Relaxed structures from a DFT study of SOCl2 adsorbed on bare NiSi(010), in the setting Pnma, whose b is the shortest axis

They can include metastable forms and reference structures, such as a clean host or a free molecule. Learned potentials proposed many of the starting structures, and made any amorphous part.

A slab (Cl2Ni40OSSi40), relaxed in r2SCAN+rVV10 with the first 32 atoms held:
84
Lattice="10.1792 0 0 0 11.0949 0 0 0 28" pbc="T T F"
Si 4.181 0.468 5
Si 9.271 0.468 5
Si 1.636 2.305 5
Si 6.726 2.305 5
Ni 5.048 3.819 5
Ni 10.138 3.819 5
Ni 2.503 4.502 5
Ni 7.593 4.502 5
Si 4.181 6.016 5
Si 9.271 6.016 5
Si 1.636 7.853 5
Si 6.726 7.853 5
Ni 5.048 9.367 5
Ni 10.138 9.367 5
Ni 2.503 10.049 5
Ni 7.593 10.049 5
Ni 2.586 1.046 6.674
Ni 7.676 1.046 6.674
Ni 0.041 1.728 6.674
Ni 5.131 1.728 6.674
Si 3.453 3.242 6.674
Si 8.543 3.242 6.674
Si 0.908 5.079 6.674
Si 5.998 5.079 6.674
Ni 2.586 6.593 6.674
Ni 7.676 6.593 6.674
Ni 0.041 7.276 6.674
Ni 5.131 7.276 6.674
Si 3.453 8.79 6.674
Si 8.543 8.79 6.674
Si 0.908 10.627 6.674
Si 5.998 10.627 6.674
Si 4.155 5.859 8.197
Si 9.277 5.871 8.22
Si 1.635 7.959 8.242
Si 6.747 8.008 8.199
Ni 5.036 3.742 8.344
Si 4.157 0.546 8.394
Si 9.242 0.524 8.367
Si 1.67 2.228 8.409
Si 6.723 2.224 8.414
Ni 10.136 3.746 8.351
Ni 2.466 4.412 8.367
Ni 7.559 4.419 8.37
Ni 10.115 9.439 8.381
Ni 5.021 9.469 8.366
Ni 2.484 10.118 8.375
Ni 7.569 10.137 8.389
Ni 5.141 7.263 9.573
Ni 7.668 6.601 9.683
Ni 0.039 7.235 9.723
Ni 2.572 6.567 9.751
Si 3.434 8.702 9.914
Si 8.518 8.703 9.932
Ni 0.024 1.714 10.04
Si 0.876 5.097 10.006
Si 5.925 5.15 9.971
Ni 5.109 1.688 10.147
Si 8.595 3.332 10.145
Si 0.924 10.64 10.146
Si 3.554 3.355 10.166
Si 6.015 10.594 10.179
Ni 2.599 1.103 10.273
Ni 7.643 1.137 10.26
Ni 7.553 4.898 11.53
Si 4.247 6.54 11.523
Ni 5.029 8.935 11.477
Ni 10.107 9.104 11.462
Ni 2.442 9.763 11.55
Si 1.588 2.641 11.576
Si 6.628 2.79 11.572
Si 9.398 6.273 11.63
Si 6.874 7.549 11.607
Si 1.67 7.57 11.619
Ni 7.569 9.794 11.574
Si 4.176 0.095 11.718
Si 9.262 0.239 11.708
Ni 10.058 4.052 11.715
Ni 2.489 4.867 11.651
Ni 4.95 4.279 11.786
O 9.675 1.037 13.138
S 0.338 2.46 13.357
Cl 3.561 4.094 13.572
Cl 4.634 0.685 13.657

A slab (Cl2Ni40OSSi40), relaxed in rev-vdW-DF2 with the first 32 atoms held:
84
Lattice="10.2708 0 0 0 11.1947 0 0 0 28.252" pbc="T T F"
Si 4.219 0.472 5.045
Si 9.354 0.472 5.045
Si 1.651 2.326 5.045
Si 6.787 2.326 5.045
Ni 5.093 3.853 5.045
Ni 10.229 3.853 5.045
Ni 2.526 4.543 5.045
Ni 7.661 4.543 5.045
Si 4.219 6.07 5.045
Si 9.354 6.07 5.045
Si 1.651 7.924 5.045
Si 6.787 7.924 5.045
Ni 5.093 9.451 5.045
Ni 10.229 9.451 5.045
Ni 2.526 10.139 5.045
Ni 7.661 10.139 5.045
Ni 2.609 1.055 6.734
Ni 7.745 1.055 6.734
Ni 0.041 1.744 6.734
Ni 5.177 1.744 6.734
Si 3.484 3.271 6.734
Si 8.62 3.271 6.734
Si 0.916 5.125 6.734
Si 6.052 5.125 6.734
Ni 2.609 6.652 6.734
Ni 7.745 6.652 6.734
Ni 0.041 7.341 6.734
Ni 5.177 7.341 6.734
Si 3.484 8.869 6.734
Si 8.62 8.869 6.734
Si 0.916 10.723 6.734
Si 6.052 10.723 6.734
Si 4.208 5.913 8.268
Si 9.332 5.931 8.299
Si 1.614 8.065 8.283
Si 6.796 8.069 8.286
Ni 5.072 3.77 8.42
Ni 10.218 3.771 8.427
Ni 2.5 4.449 8.432
Ni 5.071 9.544 8.434
Ni 2.512 10.221 8.42
Ni 7.646 10.222 8.425
Si 4.195 0.553 8.464
Si 9.33 0.566 8.473
Si 1.653 2.24 8.495
Si 6.76 2.243 8.466
Ni 7.618 4.448 8.464
Ni 10.185 9.553 8.467
Ni 2.601 6.675 9.734
Ni 5.175 7.321 9.699
Ni 7.718 6.664 9.798
Ni 0.009 7.321 9.797
Si 0.895 5.194 9.993
Si 3.461 8.792 9.975
Si 5.975 5.185 10.054
Si 8.548 8.819 10.068
Ni 5.162 1.671 10.236
Si 8.652 3.306 10.233
Si 1.052 10.691 10.212
Ni 7.71 1.096 10.26
Ni 0.04 1.724 10.27
Si 3.622 3.397 10.277
Si 6.11 10.623 10.254
Ni 2.63 1.147 10.353
Ni 10.255 9.153 11.539
Si 9.347 0.072 11.583
Ni 7.622 4.822 11.593
Ni 2.493 4.972 11.604
Ni 5.034 9.031 11.589
Si 6.653 2.669 11.733
Si 1.65 2.759 11.708
Ni 10.175 4.142 11.678
Si 9.41 6.336 11.705
Si 4.27 6.535 11.674
Si 1.725 7.591 11.692
Si 6.876 7.616 11.717
Ni 2.512 9.816 11.7
Si 4.23 0.108 11.775
Ni 7.593 9.853 11.845
Ni 5.018 4.306 11.885
O 4.705 0.666 13.368
S 5.93 1.551 13.871
Cl 7.463 10.89 13.922
Cl 4.588 3.576 13.992

A slab (Cl2Ni40OSSi40), relaxed in vdW-DF2 with the first 32 atoms held:
84
Lattice="10.5823 0 0 0 11.5342 0 0 0 29.1088" pbc="T T F"
Si 4.347 0.486 5.198
Si 9.638 0.486 5.198
Si 1.701 2.396 5.198
Si 6.992 2.396 5.198
Ni 5.248 3.97 5.198
Ni 10.54 3.97 5.198
Ni 2.602 4.68 5.198
Ni 7.894 4.68 5.198
Si 4.347 6.254 5.198
Si 9.638 6.254 5.198
Si 1.701 8.164 5.198
Si 6.992 8.164 5.198
Ni 5.248 9.738 5.198
Ni 10.54 9.738 5.198
Ni 2.602 10.447 5.198
Ni 7.894 10.447 5.198
Ni 2.688 1.087 6.938
Ni 7.98 1.087 6.938
Ni 0.043 1.796 6.938
Ni 5.334 1.796 6.938
Si 3.59 3.37 6.938
Si 8.881 3.37 6.938
Si 0.944 5.28 6.938
Si 6.236 5.28 6.938
Ni 2.688 6.854 6.938
Ni 7.98 6.854 6.938
Ni 0.043 7.564 6.938
Ni 5.334 7.564 6.938
Si 3.59 9.138 6.938
Si 8.881 9.138 6.938
Si 0.944 11.048 6.938
Si 6.236 11.048 6.938
Si 9.61 0.483 8.636
Ni 5.247 3.965 8.647
Ni 2.593 4.625 8.649
Si 4.302 6.167 8.562
Si 9.603 6.197 8.629
Si 1.638 8.19 8.632
Si 7.005 8.23 8.598
Si 4.3 0.496 8.655
Si 1.698 2.388 8.688
Si 6.967 2.4 8.659
Ni 10.559 3.974 8.681
Ni 7.888 4.62 8.71
Ni 5.252 9.805 8.663
Ni 10.537 9.803 8.721
Ni 2.596 10.445 8.654
Ni 7.906 10.443 8.658
Ni 5.315 7.541 10.096
Ni 2.661 6.864 10.299
Ni 7.934 6.874 10.331
Ni 0.002 7.482 10.347
Si 3.563 9.042 10.277
Ni 7.967 1.148 10.423
Ni 5.325 1.747 10.408
Ni 0.017 1.757 10.374
Si 8.893 3.308 10.437
Si 3.694 3.414 10.445
Si 0.985 5.31 10.406
Si 6.18 5.343 10.372
Si 8.853 9.051 10.379
Si 6.262 11.102 10.404
Si 1.006 11.15 10.446
Ni 2.722 1.197 10.555
Ni 5.21 9.608 11.748
Ni 10.537 9.688 11.792
Ni 10.489 4.048 11.924
Ni 7.819 4.67 11.878
Ni 2.606 10.337 11.87
Ni 7.806 10.344 11.94
Si 9.601 0.267 12.049
Si 1.657 2.641 11.998
Ni 2.65 4.81 12.019
Si 4.422 6.496 12.012
Si 1.709 8.208 12.041
Si 4.365 0.253 12.109
Si 6.832 2.56 12.124
Ni 5.193 4.242 12.123
Si 9.571 6.168 12.061
Si 6.94 8.146 12.091
O 4.914 0.827 13.61
S 6.59 1.136 13.885
Cl 9.87 1.11 14.023
Cl 3.799 3.92 14.002

A slab (Cl2Ni40OSSi40), relaxed in rev-vdW-DF2 with the first 32 atoms held:
84
Lattice="10.2708 0 0 0 11.1947 0 0 0 28.252" pbc="T T F"
Si 4.219 0.472 5.045
Si 9.354 0.472 5.045
Si 1.651 2.326 5.045
Si 6.787 2.326 5.045
Ni 5.093 3.853 5.045
Ni 10.229 3.853 5.045
Ni 2.526 4.543 5.045
Ni 7.661 4.543 5.045
Si 4.219 6.07 5.045
Si 9.354 6.07 5.045
Si 1.651 7.924 5.045
Si 6.787 7.924 5.045
Ni 5.093 9.451 5.045
Ni 10.229 9.451 5.045
Ni 2.526 10.139 5.045
Ni 7.661 10.139 5.045
Ni 2.609 1.055 6.734
Ni 7.745 1.055 6.734
Ni 0.041 1.744 6.734
Ni 5.177 1.744 6.734
Si 3.484 3.271 6.734
Si 8.62 3.271 6.734
Si 0.916 5.125 6.734
Si 6.052 5.125 6.734
Ni 2.609 6.652 6.734
Ni 7.745 6.652 6.734
Ni 0.041 7.341 6.734
Ni 5.177 7.341 6.734
Si 3.484 8.869 6.734
Si 8.62 8.869 6.734
Si 0.916 10.723 6.734
Si 6.052 10.723 6.734
Si 4.172 5.895 8.267
Si 9.367 5.915 8.273
Si 1.633 8.07 8.288
Si 6.771 8.095 8.262
Ni 10.238 3.764 8.413
Ni 7.622 4.466 8.376
Ni 5.054 9.562 8.441
Ni 7.642 10.235 8.442
Si 4.196 0.581 8.501
Si 9.337 0.555 8.469
Si 1.66 2.208 8.502
Si 6.75 2.236 8.469
Ni 5.059 3.752 8.459
Ni 2.482 4.406 8.491
Ni 10.203 9.552 8.468
Ni 2.507 10.236 8.451
Ni 7.744 6.679 9.683
Ni 5.158 7.305 9.679
Ni 2.567 6.655 9.754
Ni 0.041 7.295 9.78
Si 6.034 5.207 9.966
Si 3.451 8.775 9.983
Si 8.601 8.777 9.988
Si 8.655 3.342 10.111
Si 0.839 5.119 10.094
Ni 0.052 1.707 10.221
Ni 7.733 1.106 10.254
Ni 5.187 1.686 10.312
Si 3.547 3.301 10.319
Si 0.952 10.72 10.279
Si 6.089 10.665 10.254
Ni 2.624 1.103 10.362
Ni 2.523 4.915 11.584
Ni 7.618 5.031 11.576
Ni 5.07 8.989 11.551
Ni 10.188 9.151 11.571
Ni 5.124 4.179 11.703
Si 9.484 6.346 11.71
Si 4.329 6.409 11.664
Si 6.884 7.524 11.672
Si 1.702 7.596 11.693
Ni 2.478 9.807 11.678
Ni 7.598 9.774 11.671
Si 4.243 0.039 11.831
Si 9.242 0.162 11.802
Si 1.605 2.709 11.849
Si 6.933 2.764 11.783
Ni 9.99 4.009 11.821
O 9.24 1.041 13.259
S 8.68 2.645 13.268
Cl 4.966 0.586 13.735
Cl 1.935 2.1 13.821

A slab (Cl2Ni40OSSi40), relaxed in vdW-DF2 with the first 32 atoms held:
84
Lattice="10.5823 0 0 0 11.5342 0 0 0 29.1088" pbc="T T F"
Si 4.347 0.486 5.198
Si 9.638 0.486 5.198
Si 1.701 2.396 5.198
Si 6.992 2.396 5.198
Ni 5.248 3.97 5.198
Ni 10.54 3.97 5.198
Ni 2.602 4.68 5.198
Ni 7.894 4.68 5.198
Si 4.347 6.254 5.198
Si 9.638 6.254 5.198
Si 1.701 8.164 5.198
Si 6.992 8.164 5.198
Ni 5.248 9.738 5.198
Ni 10.54 9.738 5.198
Ni 2.602 10.447 5.198
Ni 7.894 10.447 5.198
Ni 2.688 1.087 6.938
Ni 7.98 1.087 6.938
Ni 0.043 1.796 6.938
Ni 5.334 1.796 6.938
Si 3.59 3.37 6.938
Si 8.881 3.37 6.938
Si 0.944 5.28 6.938
Si 6.236 5.28 6.938
Ni 2.688 6.854 6.938
Ni 7.98 6.854 6.938
Ni 0.043 7.564 6.938
Ni 5.334 7.564 6.938
Si 3.59 9.138 6.938
Si 8.881 9.138 6.938
Si 0.944 11.048 6.938
Si 6.236 11.048 6.938
Ni 7.892 4.633 8.629
Si 4.273 6.172 8.592
Si 9.637 6.176 8.585
Si 1.676 8.208 8.623
Si 6.95 8.251 8.578
Si 4.304 0.508 8.669
Si 9.619 0.504 8.669
Si 1.698 2.357 8.71
Si 6.972 2.381 8.668
Ni 5.247 3.946 8.658
Ni 10.567 3.956 8.65
Ni 2.59 4.582 8.734
Ni 5.242 9.81 8.694
Ni 10.553 9.805 8.709
Ni 2.61 10.451 8.664
Ni 7.907 10.471 8.66
Ni 7.954 6.902 10.155
Ni 5.278 7.499 10.211
Si 8.953 3.378 10.348
Si 6.216 5.363 10.275
Ni 2.621 6.871 10.327
Ni 0.021 7.503 10.267
Si 3.552 9.036 10.323
Si 8.88 9.037 10.295
Ni 0.053 1.734 10.439
Ni 5.341 1.726 10.416
Si 0.862 5.282 10.438
Si 6.292 11.118 10.437
Ni 7.991 1.172 10.492
Si 3.669 3.31 10.488
Si 1.01 11.123 10.464
Ni 2.705 1.166 10.579
Ni 5.252 9.597 11.746
Ni 2.588 4.737 11.834
Ni 7.87 4.905 11.775
Ni 10.498 9.682 11.813
Ni 5.331 4.075 11.915
Ni 7.843 10.243 11.875
Ni 2.588 10.313 11.918
Si 4.371 6.195 12.009
Si 6.978 8.074 11.994
Si 4.395 0.204 12.115
Si 9.533 0.251 12.103
Si 7.202 2.72 12.128
Ni 10.33 4.018 12.125
Si 9.647 6.301 12.07
Si 1.662 8.189 12.063
Si 1.638 2.645 12.196
O 9.492 1.026 13.618
S 8.927 2.662 13.69
Cl 5.113 0.837 14.038
Cl 1.895 1.952 14.187
